Relaxed structures from a DFT study of the fcc Ir(111) / 15 atomic planes of N-terminated rock-salt TiN(111) / fcc Ir(111) junction

They can include metastable forms and reference structures, such as a clean host or a free molecule. Learned potentials proposed many of the starting structures, and made any amorphous part.

One of the parted halves (Ir78N104Ti91), relaxed in r2SCAN with the first 32 atoms held:
273
Lattice="10.8468 0 0 -5.4234 9.3936 0 0 0 52" pbc="T T F"
Ir 0 1.566 6.5
Ir 2.712 1.566 6.5
Ir 5.423 1.566 6.5
Ir 8.135 1.566 6.5
Ir -1.356 3.914 6.5
Ir 1.356 3.914 6.5
Ir 4.068 3.914 6.5
Ir 6.779 3.914 6.5
Ir -2.712 6.262 6.5
Ir 0 6.262 6.5
Ir 2.712 6.262 6.5
Ir 5.423 6.262 6.5
Ir -4.068 8.611 6.5
Ir -1.356 8.611 6.5
Ir 1.356 8.611 6.5
Ir 4.068 8.611 6.5
Ir 1.356 0.783 8.723
Ir 4.068 0.783 8.723
Ir 6.779 0.783 8.723
Ir 9.491 0.783 8.723
Ir 0 3.131 8.723
Ir 2.712 3.131 8.723
Ir 5.423 3.131 8.723
Ir 8.135 3.131 8.723
Ir -1.356 5.48 8.723
Ir 1.356 5.48 8.723
Ir 4.068 5.48 8.723
Ir 6.779 5.48 8.723
Ir -2.712 7.828 8.723
Ir 0 7.828 8.723
Ir 2.712 7.828 8.723
Ir 5.423 7.828 8.723
Ir 2.71 0.008 10.923
Ir 5.422 0.002 10.918
Ir -1.35 2.346 10.931
Ir 1.352 2.347 10.93
Ir 4.075 2.353 10.928
Ir 6.788 2.354 10.932
Ir -2.711 4.699 10.933
Ir -0.002 4.687 10.93
Ir 2.715 4.693 10.929
Ir 5.428 4.698 10.924
Ir 1.347 7.039 10.925
Ir 4.062 7.045 10.915
Ir -1.363 7.05 10.926
Ir 6.775 7.05 10.92
Ir 2.708 9.385 10.925
Ir 5.418 9.386 10.928
Ir 4.115 3.924 13.148
Ir 2.683 6.221 13.149
Ir 5.415 6.303 13.134
Ir 4.066 8.561 13.144
Ir 8.172 1.523 13.157
Ir -0.01 1.56 13.172
Ir 2.722 1.603 13.158
Ir 5.463 1.571 13.162
Ir -1.342 3.897 13.168
Ir 1.342 3.891 13.157
Ir 6.83 3.929 13.175
Ir -0.054 6.237 13.158
Ir -2.767 6.302 13.161
Ir -1.372 8.639 13.156
Ir 1.34 8.577 13.153
Ir -4.098 8.652 13.154
Ir 9.592 0.516 15.349
Ir 6.852 0.693 15.327
Ir 4.105 0.865 15.329
Ir 1.383 0.997 15.314
Ir 8.39 2.939 15.325
Ir 5.623 3.148 15.345
Ir 1.147 5.344 15.319
Ir -1.556 5.486 15.346
Ir 4.095 5.541 15.286
Ir 2.596 7.659 15.337
Ir -0.101 7.792 15.332
Ir -2.813 7.951 15.318
Ir 2.841 3.246 15.352
Ir 6.643 5.705 15.356
N 5.413 6.157 17.029
N 1.24 1.802 17.171
N 9.135 2.621 17.17
N 3.312 4.003 17.208
N 0.486 4.791 17.162
N -2.485 5.479 17.184
N 2.553 6.982 17.247
N -3.341 8.281 17.23
N 4.606 9.101 17.154
N 7.046 0.476 17.3
N 4.147 1.09 17.307
N 6.174 3.323 17.261
N -0.361 7.656 17.307
Ti -0.454 1.41 18.107
Ti 1.654 3.501 18.107
Ti -1.196 4.295 18.085
Ti 5.805 7.884 18.14
Ti 2.925 8.661 18.134
Ti 2.46 0.589 18.157
Ti 7.478 2.17 18.173
Ti 4.545 2.798 18.193
Ti 6.678 5.003 18.172
Ti 3.782 5.702 18.171
Ti 0.907 6.447 18.182
Ti -2.042 7.15 18.183
Ti -0.001 9.333 18.23
N 0.825 0.161 19.48
N 8.762 0.911 19.499
N 5.825 1.628 19.543
N 2.897 2.335 19.513
N -0.006 3.066 19.464
N 7.916 3.795 19.493
N 4.995 4.515 19.5
N 2.097 5.237 19.492
N -0.827 5.945 19.502
N -3.768 6.662 19.486
N 4.183 7.403 19.477
N 1.266 8.131 19.535
N -1.681 8.833 19.533
Ti 7.096 0.424 20.718
Ti 4.149 1.134 20.722
Ti 1.24 1.85 20.683
Ti 9.17 2.593 20.688
Ti 6.226 3.311 20.712
Ti 3.317 4.04 20.704
Ti 0.415 4.749 20.684
Ti -2.514 5.457 20.691
Ti 5.422 6.192 20.703
Ti 2.519 6.936 20.703
Ti -0.421 7.629 20.724
Ti -3.346 8.334 20.698
Ti 4.595 9.083 20.684
N 2.488 0.652 21.912
N -0.426 1.381 21.902
N 7.505 2.107 21.912
N 4.577 2.823 21.919
N 1.659 3.541 21.905
N -1.252 4.269 21.905
N 6.671 4.993 21.915
N 3.75 5.714 21.914
N 0.835 6.432 21.912
N -2.091 7.153 21.914
N 5.833 7.882 21.912
N 2.92 8.609 21.915
N -0.005 9.326 21.92
Ti 0.832 0.179 23.123
Ti 8.764 0.893 23.12
Ti 5.838 1.616 23.132
Ti 2.914 2.35 23.125
Ti -0.003 3.065 23.119
Ti 7.923 3.782 23.122
Ti 4.999 4.509 23.126
Ti 2.076 5.234 23.125
Ti -0.846 5.948 23.122
Ti -3.758 6.678 23.125
Ti 4.166 7.399 23.123
Ti 1.245 8.121 23.13
Ti -1.676 8.846 23.131
N 1.244 1.86 24.349
N 9.172 2.583 24.348
N 0.411 4.75 24.349
N 7.088 0.415 24.352
N 4.163 1.138 24.352
N 6.251 3.307 24.352
N 3.33 4.03 24.352
N -2.511 5.472 24.351
N 5.417 6.196 24.352
N 2.498 6.918 24.351
N -0.424 7.639 24.351
N -3.346 8.362 24.351
N 4.584 9.085 24.351
Ti 2.494 0.653 25.566
Ti -0.427 1.381 25.566
Ti 7.502 2.103 25.568
Ti 4.579 2.823 25.568
Ti 1.659 3.543 25.565
Ti -1.255 4.271 25.565
Ti 6.67 4.992 25.568
Ti 3.746 5.713 25.568
Ti 0.829 6.437 25.566
Ti -2.091 7.16 25.568
Ti 5.833 7.884 25.569
Ti 2.912 8.607 25.567
Ti -0.008 9.327 25.57
N 0.826 0.176 26.775
N 8.753 0.897 26.775
N 5.834 1.62 26.775
N 2.912 2.342 26.775
N -0.007 3.065 26.775
N 7.92 3.787 26.775
N 4.999 4.51 26.775
N 2.078 5.232 26.775
N -0.842 5.955 26.775
N -3.762 6.678 26.774
N 4.163 7.4 26.774
N 1.244 8.122 26.775
N -1.677 8.846 26.775
Ti 7.084 0.415 27.997
Ti 4.164 1.139 27.998
Ti 1.244 1.861 27.997
Ti 9.171 2.584 27.996
Ti 6.249 3.306 27.999
Ti 3.33 4.031 27.998
Ti 0.409 4.752 27.998
Ti -2.513 5.473 27.997
Ti 5.415 6.196 27.996
Ti 2.495 6.92 27.998
Ti -0.427 7.641 27.996
Ti -3.345 8.364 27.998
Ti 4.582 9.087 27.997
N 2.495 0.656 29.22
N -0.425 1.379 29.22
N 7.501 2.101 29.22
N 4.581 2.824 29.22
N 1.661 3.547 29.22
N -1.26 4.269 29.22
N 6.667 4.992 29.221
N 3.746 5.715 29.221
N 0.826 6.437 29.22
N -2.094 7.159 29.22
N 5.833 7.882 29.221
N 2.912 8.605 29.221
N -0.008 9.327 29.22
Ti 0.825 0.176 30.454
Ti 8.752 0.897 30.451
Ti 5.832 1.62 30.454
Ti 2.912 2.343 30.451
Ti -0.009 3.064 30.452
Ti 7.92 3.788 30.454
Ti 4.998 4.51 30.451
Ti 2.078 5.231 30.454
Ti -0.842 5.956 30.452
Ti -3.763 6.678 30.453
Ti 4.163 7.4 30.453
Ti 1.243 8.123 30.453
Ti -1.677 8.847 30.453
N 7.083 0.415 31.569
N 4.164 1.138 31.569
N 1.243 1.86 31.569
N 9.17 2.584 31.569
N 6.249 3.306 31.569
N 3.329 4.029 31.57
N 0.409 4.751 31.569
N -2.512 5.474 31.569
N 5.415 6.197 31.569
N 2.495 6.919 31.569
N -0.426 7.642 31.569
N -3.346 8.364 31.569
N 4.581 9.086 31.569
Ti 2.494 0.656 33.112
Ti -0.426 1.379 33.112
Ti 7.5 2.102 33.112
Ti 4.58 2.824 33.112
Ti 1.66 3.546 33.112
Ti -1.26 4.269 33.112
Ti 6.666 4.992 33.112
Ti 3.746 5.714 33.112
Ti 0.826 6.437 33.112
Ti -2.095 7.159 33.112
Ti 5.832 7.882 33.112
Ti 2.912 8.605 33.112
Ti -0.009 9.327 33.112
N 0.826 0.174 33.857
N 8.752 0.897 33.857
N 5.832 1.62 33.857
N 2.912 2.342 33.857
N -0.009 3.065 33.857
N 7.918 3.788 33.857
N 4.998 4.51 33.857
N 2.077 5.233 33.857
N -0.843 5.955 33.857
N -3.763 6.678 33.857
N 4.163 7.4 33.857
N 1.243 8.123 33.857
N -1.677 8.846 33.857

One of the parted halves (Ir80), relaxed in r2SCAN with the first 32 atoms held:
80
Lattice="10.8468 0 0 -5.4234 9.3936 0 0 0 52" pbc="T T F"
Ir 1.673 0.919 42.381
Ir 4.385 0.919 42.381
Ir 7.097 0.919 42.381
Ir 9.808 0.919 42.381
Ir 0.317 3.268 42.381
Ir 3.029 3.268 42.381
Ir 5.741 3.268 42.381
Ir 8.452 3.268 42.381
Ir -1.039 5.616 42.381
Ir 1.673 5.616 42.381
Ir 4.385 5.616 42.381
Ir 7.097 5.616 42.381
Ir -2.394 7.965 42.381
Ir 0.317 7.965 42.381
Ir 3.029 7.965 42.381
Ir 5.741 7.965 42.381
Ir 0.317 1.702 44.604
Ir 3.029 1.702 44.604
Ir 5.741 1.702 44.604
Ir 8.452 1.702 44.604
Ir -1.039 4.051 44.604
Ir 1.673 4.051 44.604
Ir 4.385 4.051 44.604
Ir 7.097 4.051 44.604
Ir -2.394 6.399 44.604
Ir 0.317 6.399 44.604
Ir 3.029 6.399 44.604
Ir 5.741 6.399 44.604
Ir -3.75 8.747 44.604
Ir -1.039 8.747 44.604
Ir 1.673 8.747 44.604
Ir 4.385 8.747 44.604
Ir 1.674 0.919 35.773
Ir 4.386 0.919 35.773
Ir 7.098 0.919 35.774
Ir 9.809 0.919 35.774
Ir 0.318 3.267 35.774
Ir 3.03 3.268 35.773
Ir 5.742 3.267 35.773
Ir 8.454 3.267 35.774
Ir -1.037 5.616 35.774
Ir 1.674 5.616 35.774
Ir 4.386 5.616 35.773
Ir 7.097 5.616 35.774
Ir -2.394 7.964 35.773
Ir 0.319 7.964 35.774
Ir 3.03 7.964 35.774
Ir 5.742 7.964 35.774
Ir 0.314 1.702 37.95
Ir 3.025 1.702 37.949
Ir 5.737 1.702 37.95
Ir -1.042 4.05 37.95
Ir 1.67 4.051 37.95
Ir 4.381 4.05 37.949
Ir 7.093 4.05 37.95
Ir -2.398 6.399 37.95
Ir 0.314 6.399 37.95
Ir 3.025 6.399 37.949
Ir 5.737 6.399 37.95
Ir -3.754 8.747 37.949
Ir -1.042 8.747 37.95
Ir 4.381 8.747 37.95
Ir 8.449 1.702 37.95
Ir 1.669 8.747 37.95
Ir 0.315 0.137 40.17
Ir 3.027 0.137 40.169
Ir 5.739 0.137 40.17
Ir 8.451 0.137 40.17
Ir -1.04 2.485 40.17
Ir 1.671 2.485 40.17
Ir 4.383 2.485 40.169
Ir 7.094 2.485 40.17
Ir -2.396 4.833 40.169
Ir 0.315 4.834 40.17
Ir 3.027 4.833 40.169
Ir 5.739 4.834 40.17
Ir -3.752 7.182 40.17
Ir -1.041 7.182 40.169
Ir 1.671 7.182 40.17
Ir 4.383 7.182 40.17
